Relaxed surfaces of Zn3Mg4O7 (C2/m)

Miller indices refer to the conventional cell with roughly a = 9.5 Å, b = 4.2 Å, c = 6.7 Å, beta = 98.1°. A slab's termination, or an adsorbate's site, needn't be the most stable one. Unless it was free, the lattice is the bulk crystal's, which may come from another functional.

A (401) slab (16 Mg, 28 O and 12 Zn atoms), relaxed in r2SCAN:
56
Lattice="4.2271 0 0 -2.1135 14.7934 0 0 0 20.7583" pbc="T T F"
O 0 2.111 7.148
O 0 6.333 7.146
O 0 10.57 7.143
Mg 0 0.004 7.219
O 2.114 0.009 7.203
Zn 2.114 2.124 7.228
Mg 0 4.207 7.222
O 2.114 4.234 7.201
Mg 2.114 6.357 7.236
Zn 0 8.445 7.232
O 2.114 8.455 7.208
Mg 2.114 10.569 7.207
Zn 0 12.688 7.235
O 2.114 12.681 7.198
Mg 2.114 0.012 9.325
Zn 0 2.098 9.311
O 0 4.221 9.292
Mg 2.114 4.219 9.31
Zn 0 6.339 9.304
O 2.114 6.34 9.318
Mg 2.114 8.466 9.312
Zn 0 10.581 9.299
O 2.114 10.571 9.289
Mg 2.114 12.669 9.315
O 2.114 14.773 9.297
O 2.114 2.109 9.361
O 0 8.462 9.351
O 0 12.704 9.358
O 2.114 0.001 11.44
Mg 2.114 2.122 11.449
Zn 0 4.243 11.447
O 2.114 4.232 11.398
Mg 2.114 6.329 11.433
O 2.114 8.43 11.4
Mg 0 8.465 11.444
Mg 0 12.669 11.446
O 2.114 12.673 11.408
Zn 0 0.002 11.454
O 0 2.12 11.466
O 0 6.362 11.461
O 0 10.563 11.469
Zn 2.114 10.553 11.46
Mg 0 2.133 13.536
Zn 2.114 4.217 13.53
Mg 0 6.337 13.539
Zn 2.114 8.446 13.523
Zn 2.114 12.69 13.527
Mg 0 14.777 13.523
O 0 0.008 13.613
O 2.114 2.107 13.557
O 0 4.23 13.61
O 2.114 6.332 13.556
O 0 8.453 13.56
Mg 0 10.566 13.551
O 2.114 10.564 13.615
O 0 12.679 13.551

A (401) slab with H added as an adsorbate (1 H, 32 Mg, 56 O and 24 Zn atoms), relaxed in r2SCAN with the first 56 atoms held:
113
Lattice="8.4541 0 0 -2.1135 14.7934 0 0 0 20.7583" pbc="T T F"
O 0 2.111 5.898
O 4.227 2.111 5.898
O 0 6.333 5.896
O 4.227 6.333 5.896
O 0 10.57 5.893
O 4.227 10.57 5.893
O 2.114 12.681 5.948
O 6.341 12.681 5.948
Mg 0 0.004 5.969
O 2.114 0.009 5.953
Mg 4.227 0.004 5.969
O 6.341 0.009 5.953
Zn 2.114 2.124 5.978
Zn 6.341 2.124 5.978
Mg 0 4.207 5.972
O 2.114 4.234 5.951
Mg 4.227 4.207 5.972
O 6.341 4.234 5.951
Mg 2.114 6.357 5.986
Mg 6.341 6.357 5.986
Zn 0 8.445 5.982
Zn 4.227 8.445 5.982
O 2.114 8.455 5.958
O 6.341 8.455 5.958
Mg 2.114 10.569 5.957
Mg 6.341 10.569 5.957
Zn 0 12.688 5.985
Zn 4.227 12.688 5.985
O 0 4.221 8.042
O 4.227 4.221 8.042
Zn 0 10.581 8.049
O 2.114 10.571 8.039
Zn 4.227 10.581 8.049
O 6.341 10.571 8.039
O 2.114 14.773 8.047
O 6.341 14.773 8.047
Mg 2.114 0.012 8.075
Mg 6.341 0.012 8.075
Zn 0 2.098 8.061
O 2.114 2.109 8.111
Zn 4.227 2.098 8.061
O 6.341 2.109 8.111
Mg 2.114 4.219 8.06
Mg 6.341 4.219 8.06
Zn 0 6.339 8.054
O 2.114 6.34 8.068
Zn 4.227 6.339 8.054
O 6.341 6.34 8.068
O 0 8.462 8.101
Mg 2.114 8.466 8.062
O 4.227 8.462 8.101
Mg 6.341 8.466 8.062
O 0 12.704 8.108
Mg 2.114 12.669 8.065
O 4.227 12.704 8.108
Mg 6.341 12.669 8.065
O 2.113 4.228 10.143
O 6.341 4.237 10.146
Zn 2.113 10.548 10.08
Zn 0 0.006 10.199
Zn 4.227 0.02 10.195
O 0 2.119 10.215
Mg 2.112 2.127 10.195
O 4.227 2.123 10.217
Mg 6.342 2.126 10.197
Zn -0.003 4.243 10.194
Zn 4.23 4.244 10.194
Mg 2.113 6.312 10.178
Mg 6.341 6.333 10.184
O 0.001 6.37 10.222
O 4.226 6.37 10.222
O 2.114 8.445 10.166
Mg 0.007 8.463 10.214
Mg 4.22 8.463 10.214
O 6.341 8.453 10.162
Zn 6.341 10.552 10.215
O 2.113 12.646 10.191
O 6.341 12.648 10.165
Mg 0.003 12.673 10.215
Mg 4.224 12.672 10.214
O 0.004 14.791 10.195
O 4.223 14.788 10.193
O 0.064 10.564 10.28
O 4.163 10.564 10.28
Mg 2.104 0.009 12.282
Mg 6.351 0.006 12.281
Mg -0.007 2.143 12.287
O 2.111 2.12 12.306
Mg 4.234 2.146 12.29
O 6.343 2.098 12.301
Zn 2.113 4.199 12.288
Zn 6.341 4.207 12.29
Mg -0.008 6.314 12.303
O 2.114 6.265 12.306
Mg 4.235 6.314 12.304
O 6.341 6.357 12.31
Zn 2.114 8.322 12.309
Zn 6.34 8.425 12.315
O 0.063 8.465 12.334
O 4.164 8.465 12.334
Mg -0.067 10.573 12.344
Mg 4.294 10.573 12.344
O 0.004 12.685 12.317
O 4.223 12.685 12.318
Zn 6.341 12.725 12.305
Zn 2.113 12.805 12.315
O 0.003 0.026 12.359
O 4.223 0.047 12.369
O -0.025 4.226 12.361
O 4.252 4.226 12.362
O 6.341 10.542 12.375
O 2.114 10.657 12.863
H 2.114 10.617 13.835

A (401) slab (32 Mg, 56 O and 24 Zn atoms), relaxed in r2SCAN with the first 56 atoms held:
112
Lattice="8.4541 0 0 -2.1135 14.7934 0 0 0 20.7583" pbc="T T F"
O 0 2.111 5.898
O 4.227 2.111 5.898
O 0 6.333 5.896
O 4.227 6.333 5.896
O 0 10.57 5.893
O 4.227 10.57 5.893
O 2.114 12.681 5.948
O 6.341 12.681 5.948
Mg 0 0.004 5.969
O 2.114 0.009 5.953
Mg 4.227 0.004 5.969
O 6.341 0.009 5.953
Zn 2.114 2.124 5.978
Zn 6.341 2.124 5.978
Mg 0 4.207 5.972
O 2.114 4.234 5.951
Mg 4.227 4.207 5.972
O 6.341 4.234 5.951
Mg 2.114 6.357 5.986
Mg 6.341 6.357 5.986
Zn 0 8.445 5.982
Zn 4.227 8.445 5.982
O 2.114 8.455 5.958
O 6.341 8.455 5.958
Mg 2.114 10.569 5.957
Mg 6.341 10.569 5.957
Zn 0 12.688 5.985
Zn 4.227 12.688 5.985
O 0 4.221 8.042
O 4.227 4.221 8.042
Zn 0 10.581 8.049
O 2.114 10.571 8.039
Zn 4.227 10.581 8.049
O 6.341 10.571 8.039
O 2.114 14.773 8.047
O 6.341 14.773 8.047
Mg 2.114 0.012 8.075
Mg 6.341 0.012 8.075
Zn 0 2.098 8.061
O 2.114 2.109 8.111
Zn 4.227 2.098 8.061
O 6.341 2.109 8.111
Mg 2.114 4.219 8.06
Mg 6.341 4.219 8.06
Zn 0 6.339 8.054
O 2.114 6.34 8.068
Zn 4.227 6.339 8.054
O 6.341 6.34 8.068
O 0 8.462 8.101
Mg 2.114 8.466 8.062
O 4.227 8.462 8.101
Mg 6.341 8.466 8.062
O 0 12.704 8.108
Mg 2.114 12.669 8.065
O 4.227 12.704 8.108
Mg 6.341 12.669 8.065
O 2.115 4.231 10.147
O 6.34 4.234 10.148
O 2.114 8.432 10.148
Zn 0 0.003 10.204
O 2.113 0.002 10.19
Zn 4.227 -0.001 10.204
O 6.341 0 10.188
O 0 2.123 10.215
Mg 2.114 2.123 10.199
O 4.227 2.118 10.217
Mg 6.34 2.121 10.199
Zn -0.001 4.244 10.196
Zn 4.228 4.243 10.197
Mg 2.114 6.329 10.184
Mg 6.34 6.332 10.183
O 0 6.363 10.211
O 4.227 6.363 10.211
O 6.341 8.435 10.15
Mg 0.002 8.466 10.196
Mg 4.225 8.466 10.196
O 0.005 10.564 10.22
Zn 2.114 10.556 10.21
O 4.222 10.564 10.22
Zn 6.341 10.553 10.208
Mg -0.002 12.669 10.199
O 2.113 12.674 10.16
Mg 4.229 12.669 10.198
O 6.341 12.667 10.154
Mg -0.003 2.135 12.286
O 2.117 2.116 12.308
Mg 4.23 2.133 12.287
O 6.337 2.1 12.306
Zn 2.115 4.218 12.28
Zn 6.34 4.217 12.281
Mg 0.003 6.339 12.291
O 2.113 6.316 12.305
Mg 4.224 6.339 12.291
O 6.341 6.355 12.305
Zn 6.341 8.447 12.275
O 0.025 8.453 12.312
Zn 2.114 8.45 12.272
O 4.202 8.453 12.313
Mg 0.003 10.566 12.303
Mg 4.224 10.566 12.303
O -0.021 12.681 12.304
Zn 2.113 12.686 12.281
O 4.248 12.682 12.304
Zn 6.341 12.692 12.278
Mg -0.004 14.777 12.274
Mg 4.231 14.776 12.274
O 0.002 0.021 12.357
O -0.015 4.231 12.36
O 4.242 4.232 12.36
O 6.341 10.538 12.364
O 2.114 10.591 12.377
O 2.111 14.787 12.364
